Relaxed surfaces of KTaSb2O6 (Pmm2)

Miller indices refer to the conventional cell with roughly a = 7.4 Å, b = 11.1 Å, c = 4.1 Å. A slab's termination, or an adsorbate's site, needn't be the most stable one. Unless it was free, the lattice is the bulk crystal's, which may come from another functional.

A (001) slab (6 K, 36 O, 12 Sb and 6 Ta atoms), relaxed in r2SCAN with the first 22 atoms held:
60
Lattice="7.3701 0 0 0 11.0625 0 0 0 27.713" pbc="T T F"
O 3.685 0 11.831
O 0 5.531 11.83
O 0 2.027 12.299
O 0 9.035 12.299
Sb 1.824 2.748 12.514
Sb 5.546 2.748 12.514
Sb 1.824 8.314 12.514
Sb 5.546 8.314 12.514
O 2.268 1.388 13.848
O 5.102 1.388 13.848
O 1.419 4.148 13.846
O 5.951 4.148 13.846
O 1.419 6.915 13.846
O 5.951 6.915 13.846
O 2.268 9.675 13.848
O 5.102 9.675 13.848
Ta 3.685 0 14.033
Ta 0 5.531 14.028
K 0 0 14.41
K 3.685 5.531 14.708
O 3.685 0 15.883
O 0 5.531 15.882
O 3.685 0 8.035
O 0 1.869 8.245
O 0 9.193 8.245
Sb 1.812 2.568 8.414
Sb 5.558 2.568 8.414
Sb 1.812 8.494 8.414
Sb 5.558 8.494 8.414
O 1.357 4.2 9.499
O 6.013 4.2 9.499
O 1.357 6.863 9.499
O 6.013 6.863 9.499
Ta 3.685 0 9.871
O 2.237 1.464 9.935
O 5.133 1.464 9.935
O 2.237 9.598 9.935
O 5.133 9.598 9.935
Ta 0 5.531 9.999
K 3.685 5.531 10.196
K 0 0 10.414
O 0 2.088 16.639
O 0 8.975 16.639
Sb 1.784 2.899 16.838
Sb 5.586 2.899 16.838
Sb 1.784 8.163 16.838
Sb 5.586 8.163 16.838
Ta 3.685 0 17.723
O 2.313 1.359 18.014
O 5.057 1.359 18.014
O 2.313 9.703 18.014
O 5.057 9.703 18.014
O 1.431 4.148 18.263
O 5.939 4.148 18.263
O 1.431 6.915 18.263
O 5.939 6.915 18.263
K 0 0 18.606
Ta 0 5.531 18.568
K 3.685 5.531 19.427
O 0 5.531 20.304

A (120) slab (12 K, 72 O, 24 Sb and 12 Ta atoms), relaxed in r2SCAN with the first 46 atoms held:
120
Lattice="8.1028 0 0 0 18.4297 0 0 0 28.8318" pbc="T T F"
O 1.474 8.842 12.204
Ta 3.675 8.842 12.204
O 5.525 8.842 12.204
Ta 7.726 8.842 12.204
K 0.299 18.057 12.204
K 4.35 18.057 12.204
O 3.488 2.27 12.458
O 7.54 2.27 12.458
O 3.491 6.876 12.463
O 7.542 6.876 12.463
O 1.941 13.006 12.795
O 5.993 13.006 12.795
Sb 2.156 5.704 13.285
Sb 6.208 5.704 13.285
Sb 2.156 14.898 13.313
Sb 6.208 14.898 13.313
O 3.488 4.54 14.161
O 7.54 4.54 14.161
O 3.491 9.142 14.165
O 7.542 9.142 14.165
O 1.472 2.574 14.416
Ta 3.67 2.574 14.416
O 5.524 2.574 14.416
Ta 7.721 2.574 14.416
K 0 11.789 14.416
K 4.052 11.789 14.416
O 3.488 0.609 14.671
O 7.54 0.609 14.671
O 3.491 14.436 14.667
O 7.542 14.436 14.667
Sb 2.156 8.681 15.519
Sb 6.208 8.681 15.519
Sb 2.156 17.875 15.547
Sb 6.208 17.875 15.547
O 1.941 10.572 16.037
O 5.993 10.572 16.037
O 3.488 2.879 16.374
O 7.54 2.879 16.374
O 3.491 16.703 16.369
O 7.542 16.703 16.369
K 0.299 5.522 16.628
K 4.35 5.522 16.628
O 1.474 14.737 16.628
Ta 3.675 14.737 16.628
O 5.525 14.737 16.628
Ta 7.726 14.737 16.628
O 0.786 3.554 7.037
O 1.532 16.742 7.376
K 5.704 13.527 7.819
Sb 3.34 17.133 7.897
Sb 7.83 17.251 7.904
O 0.634 0.791 8.15
O 3.765 15.214 8.184
O 7.562 15.154 8.238
Ta 0.824 2.577 8.48
O 5.579 6.941 8.861
O 1.603 7.062 8.858
Sb 5.621 8.723 9.274
Sb 1.631 8.807 9.391
O 2.449 2.963 9.503
K 3.573 5.529 9.609
O 7.533 3.154 9.702
K 7.704 5.807 9.747
O 3.307 17.132 9.878
O 7.909 17.088 9.883
Ta 7.855 15.079 10.117
O 3.562 8.588 10.186
O 7.505 8.597 10.208
O 7.398 13.149 10.219
Ta 3.763 15.154 10.174
O 1.605 14.769 10.294
O 5.604 15.223 10.309
O 3.776 13.182 10.383
Sb 2.222 12.14 11.029
Sb 6.193 2.748 11.106
Sb 6.18 11.942 11.139
Sb 1.885 2.629 11.41
O 5.983 4.612 11.617
O 1.888 4.572 11.68
O 3.41 10.763 11.893
O 7.581 10.781 11.951
O 7.631 15.459 12.089
O 3.549 15.558 12.107
O 7.6 8.021 16.725
O 3.58 8.119 16.743
O 3.53 12.797 16.881
O 7.461 12.816 16.939
O 1.931 0.537 17.215
O 5.939 0.577 17.152
Sb 5.936 2.52 17.421
Sb 2.142 2.4 17.726
Sb 2.128 11.636 17.693
Sb 6.273 11.438 17.803
O 7.827 10.397 18.449
O 1.553 8.356 18.523
O 5.657 8.81 18.538
O 3.347 10.43 18.613
O 3.454 14.981 18.624
O 7.613 14.99 18.646
Ta 7.814 8.424 18.658
Ta 3.804 8.5 18.715
O 3.858 6.491 18.949
O 7.359 6.447 18.953
O 3.481 1.995 19.129
K 3.653 17.772 19.085
K 7.625 18.05 19.223
O 6.501 2.186 19.329
Sb 5.683 14.771 19.441
Sb 1.569 14.856 19.558
O 5.655 16.517 19.974
O 1.527 16.638 19.971
Ta 4.875 2.572 20.352
O 3.511 8.425 20.594
O 7.817 8.364 20.648
O 4.685 4.358 20.682
Sb 3.779 6.328 20.928
Sb 7.392 6.446 20.935
K 1.653 10.051 21.013
O 5.584 6.837 21.456
O 4.837 1.595 21.794

A (001) slab (6 K, 36 O, 12 Sb and 6 Ta atoms), relaxed in r2SCAN with the first 20 atoms held:
60
Lattice="7.3701 0 0 0 11.0625 0 0 0 27.2467" pbc="T T F"
O 0 2.027 11.831
O 0 9.035 11.831
Sb 1.824 2.748 12.047
Sb 5.546 2.748 12.047
Sb 1.824 8.314 12.047
Sb 5.546 8.314 12.047
O 2.268 1.388 13.381
O 5.102 1.388 13.381
O 1.419 4.148 13.379
O 5.951 4.148 13.379
O 1.419 6.915 13.379
O 5.951 6.915 13.379
O 2.268 9.675 13.381
O 5.102 9.675 13.381
Ta 3.685 0 13.565
Ta 0 5.531 13.56
K 0 0 13.942
K 3.685 5.531 14.241
O 3.685 0 15.415
O 0 5.531 15.414
O 0 1.967 7.527
O 0 9.096 7.527
Sb 1.816 2.702 7.632
Sb 5.555 2.702 7.632
Sb 1.816 8.361 7.632
Sb 5.555 8.361 7.632
O 1.375 4.195 8.83
O 5.996 4.195 8.83
O 1.375 6.868 8.83
O 5.996 6.868 8.83
O 2.33 1.349 8.929
O 5.04 1.349 8.929
O 2.33 9.714 8.929
O 5.04 9.714 8.929
Ta 0 5.531 9.32
Ta 3.685 0 9.416
K 0 0 9.772
K 3.685 5.531 9.845
O 0 5.531 11.101
O 3.685 0 11.194
O 0 2.093 15.965
O 0 8.97 15.965
Sb 1.818 2.77 16.374
Sb 5.552 2.77 16.374
Sb 1.818 8.292 16.374
Sb 5.552 8.292 16.374
O 2.244 1.373 17.614
O 5.126 1.373 17.614
O 2.244 9.689 17.614
O 5.126 9.689 17.614
O 1.431 4.155 17.661
O 5.939 4.155 17.661
O 1.431 6.908 17.661
O 5.939 6.908 17.661
Ta 3.685 0 17.914
Ta 0 5.531 17.975
K 0 0 18.568
K 3.685 5.531 19.021
O 3.685 0 19.649
O 0 5.531 19.712

A (010) slab (4 K, 24 O, 8 Sb and 4 Ta atoms), relaxed in r2SCAN with the first 14 atoms held:
40
Lattice="8.1028 0 0 4.0514 7.3701 0 0 0 26.6225" pbc="T T F"
Sb 1.895 1.824 11.916
Sb 5.946 1.824 11.916
Sb 5.946 5.546 11.916
Sb 9.998 5.546 11.916
O 4.615 1.419 13.316
O 8.666 1.419 13.316
O 4.615 5.951 13.316
O 8.666 5.951 13.316
Ta 0.382 0 14.699
O 2.579 0 14.699
Ta 4.433 0 14.699
O 6.63 0 14.699
K 3.752 3.685 14.699
K 7.804 3.685 14.699
O 4.472 3.686 7.803
O 8.524 3.684 7.803
K 3.553 0 9.004
K 7.607 0 9.009
Ta 4.428 3.684 9.546
Ta 8.479 3.686 9.546
O 2.498 3.684 9.847
O 6.55 3.686 9.847
O 4.6 1.93 10.446
O 8.648 1.933 10.45
O 4.597 5.437 10.45
O 8.652 5.44 10.446
O 2.316 0 11.341
O 6.371 0 11.345
O 4.599 1.46 16.075
O 8.707 1.46 16.059
O 4.656 5.91 16.059
O 8.651 5.91 16.075
O 6.708 2.433 17.836
O 10.759 4.937 17.836
Sb 4.855 1.809 17.959
Sb 8.562 1.807 17.952
Sb 4.511 5.563 17.952
Sb 8.906 5.561 17.959
O 0.182 0 18.61
O 5.16 0 18.598

A (100) slab (8 K, 48 O, 16 Sb and 8 Ta atoms), relaxed in r2SCAN with the first 32 atoms held:
80
Lattice="8.1028 0 0 0 11.0625 0 0 0 30.3002" pbc="T T F"
K 0 0 12.882
K 4.052 0 12.882
O 1.941 2.027 12.882
O 5.993 2.027 12.882
O 1.472 5.531 12.882
Ta 3.67 5.531 12.882
O 5.524 5.531 12.882
Ta 7.721 5.531 12.882
O 1.941 9.035 12.882
O 5.993 9.035 12.882
O 3.488 4.148 14.301
O 7.54 4.148 14.301
O 3.488 6.915 14.301
O 7.54 6.915 14.301
Sb 2.156 2.748 14.706
Sb 6.208 2.748 14.706
Sb 2.156 8.314 14.706
Sb 6.208 8.314 14.706
O 3.491 1.388 15.15
O 7.542 1.388 15.15
O 3.491 9.675 15.15
O 7.542 9.675 15.15
O 1.474 0 16.567
Ta 3.675 0 16.567
O 5.525 0 16.567
Ta 7.726 0 16.567
K 0.299 5.531 16.567
K 4.35 5.531 16.567
O 3.491 1.388 17.984
O 7.542 1.388 17.984
O 3.491 9.675 17.984
O 7.542 9.675 17.984
O 3.755 0.242 7.926
O 7.806 10.82 7.926
Ta 7.824 0.039 9.634
K 0.577 5.323 9.597
K 4.628 5.74 9.597
Ta 3.773 11.023 9.634
O 1.604 0.42 10.09
O 5.656 10.643 10.09
O 7.279 1.799 10.197
O 3.227 9.263 10.197
O 3.855 1.625 10.708
O 7.906 9.437 10.708
Sb 2.17 2.632 11.006
Sb 6.221 8.43 11.006
Sb 6.034 2.975 11.117
Sb 1.983 8.088 11.117
O 3.36 4.242 11.421
O 7.412 6.821 11.421
O 7.613 4.098 11.547
O 3.561 6.965 11.547
Sb 2.01 2.621 18.354
Sb 6.061 8.442 18.354
Sb 6.288 2.833 18.473
Sb 2.237 8.23 18.473
O 3.188 4.218 18.635
O 7.239 6.845 18.635
O 7.756 4.133 18.815
O 3.705 6.929 18.815
O 5.492 4.909 20.127
Ta 3.694 5.378 20.105
Ta 7.746 5.685 20.105
O 1.44 6.153 20.127
O 1.849 1.995 20.244
O 5.9 9.067 20.244
K 3.987 0.089 20.304
O 6.1 2.046 20.272
O 2.049 9.016 20.272
K 8.038 10.974 20.304
O 2.909 4.338 21.443
O 6.961 6.724 21.443
O 8.083 4.108 21.509
O 4.032 6.954 21.509
Sb 1.598 2.855 22.021
Sb 6.488 2.926 22.006
Sb 2.437 8.137 22.006
Sb 5.65 8.208 22.021
O 7.906 1.677 22.361
O 3.855 9.385 22.361

A (010) slab (4 K, 24 O, 8 Sb and 4 Ta atoms), relaxed in r2SCAN with the first 20 atoms held:
40
Lattice="7.3701 0 0 0 8.1028 0 0 0 27.3435" pbc="T T F"
O 2.268 0.561 11.916
O 5.102 0.561 11.916
O 2.268 4.612 11.916
O 5.102 4.612 11.916
O 0 2.11 12.555
O 0 6.162 12.555
Sb 1.824 1.895 13.276
Sb 5.546 1.895 13.276
Sb 1.824 5.946 13.276
Sb 5.546 5.946 13.276
O 1.419 0.563 14.676
O 5.951 0.563 14.676
O 1.419 4.615 14.676
O 5.951 4.615 14.676
Ta 0 0.382 16.059
O 0 2.579 16.059
K 3.685 3.752 16.059
Ta 0 4.433 16.059
O 0 6.63 16.059
K 3.685 7.804 16.059
Sb 1.872 6.52 8.05
Sb 5.498 6.52 8.05
O 0 6.436 8.641
O 2.306 5.015 9.196
O 5.064 5.015 9.196
O 2.27 8.08 9.156
O 5.1 8.08 9.156
O 3.685 2.602 10.398
K 0 4.17 10.467
Ta 3.685 4.463 10.538
K 0 0.124 10.644
Ta 3.685 0.264 10.557
O 3.685 6.603 10.953
O 1.453 0.886 17.371
O 5.917 0.886 17.371
O 1.477 4.171 17.45
O 5.893 4.171 17.45
Sb 1.716 2.499 18.517
Sb 5.654 2.499 18.517
O 0 2.483 19.406
